Relaxed point defects in YCuO2 (P63/mmc)

Each is one defect in a periodic cell, named by the atoms that it adds and removes. Nearby atoms may have rearranged, and its site needn't be the most stable one. Unless it was free, the lattice is the bulk crystal's, which may come from another functional.

One O vacancy (Cu18O35Y18), relaxed in r2SCAN:
71
Lattice="-10.5984 0 0 5.2992 -9.1785 0 0 0 11.3294" pbc="T T T"
Y -1.769 -9.177 0.004
Y 1.769 -9.177 0.004
Y -5.299 -3.062 0.004
Y -3.497 -6.098 0.072
Y 3.497 -6.098 0.072
Y 0 -0.042 0.072
O -1.728 -7.141 1.023
O 1.728 -7.141 1.023
O 0 -4.079 0.997
O -7.083 -4.045 1.023
O -3.516 -4.045 1.023
O -8.811 -1.052 1.023
O -1.788 -1.052 1.023
O -5.299 -1.02 1.031
Cu -5.299 -7.139 2.53
Cu -1.774 -7.157 2.833
Cu 1.774 -7.157 2.833
Cu -7.046 -4.077 2.833
Cu -3.552 -4.077 2.833
Cu 0 -4.079 2.811
Cu -8.82 -1.004 2.833
Cu -5.299 -1.02 2.846
Cu -1.778 -1.004 2.833
O -5.299 -7.139 4.546
O -1.77 -7.153 4.641
O 1.77 -7.153 4.641
O -7.052 -4.075 4.641
O -3.547 -4.075 4.641
O 0 -4.079 4.623
O -8.821 -1.01 4.641
O -1.777 -1.01 4.641
O -5.299 -1.02 4.658
Y -5.299 -9.149 5.62
Y -7.04 -6.134 5.62
Y -3.558 -6.134 5.62
Y -1.772 -9.176 5.689
Y 1.772 -9.176 5.689
Y 0 -6.117 5.658
Y -5.299 -3.065 5.689
Y -1.765 -3.06 5.658
Y 1.765 -3.06 5.658
O -3.55 -8.149 6.72
O 0 -8.15 6.695
O 3.55 -8.149 6.72
O -5.299 -5.119 6.72
O -1.775 -5.104 6.678
O 1.775 -5.104 6.678
O -7.073 -2.044 6.695
O -3.525 -2.044 6.695
O 0 -2.03 6.678
Cu 0 -8.158 8.498
Cu -3.603 -8.118 8.542
Cu 3.603 -8.118 8.542
Cu -5.299 -5.18 8.542
Cu -1.799 -5.118 8.486
Cu 1.799 -5.118 8.486
Cu -7.066 -2.04 8.498
Cu -3.533 -2.04 8.498
Cu 0 -2.002 8.486
O 0 -8.171 10.301
O -1.794 -5.115 10.301
O 1.794 -5.115 10.301
O -7.055 -2.033 10.301
O -3.544 -2.033 10.301
O 0 -2.008 10.301
O -3.597 -8.122 10.374
O 3.597 -8.122 10.374
O -5.299 -5.173 10.374
Y 0 -6.121 11.302
Y -8.83 -3.058 11.302
Y -1.768 -3.058 11.302
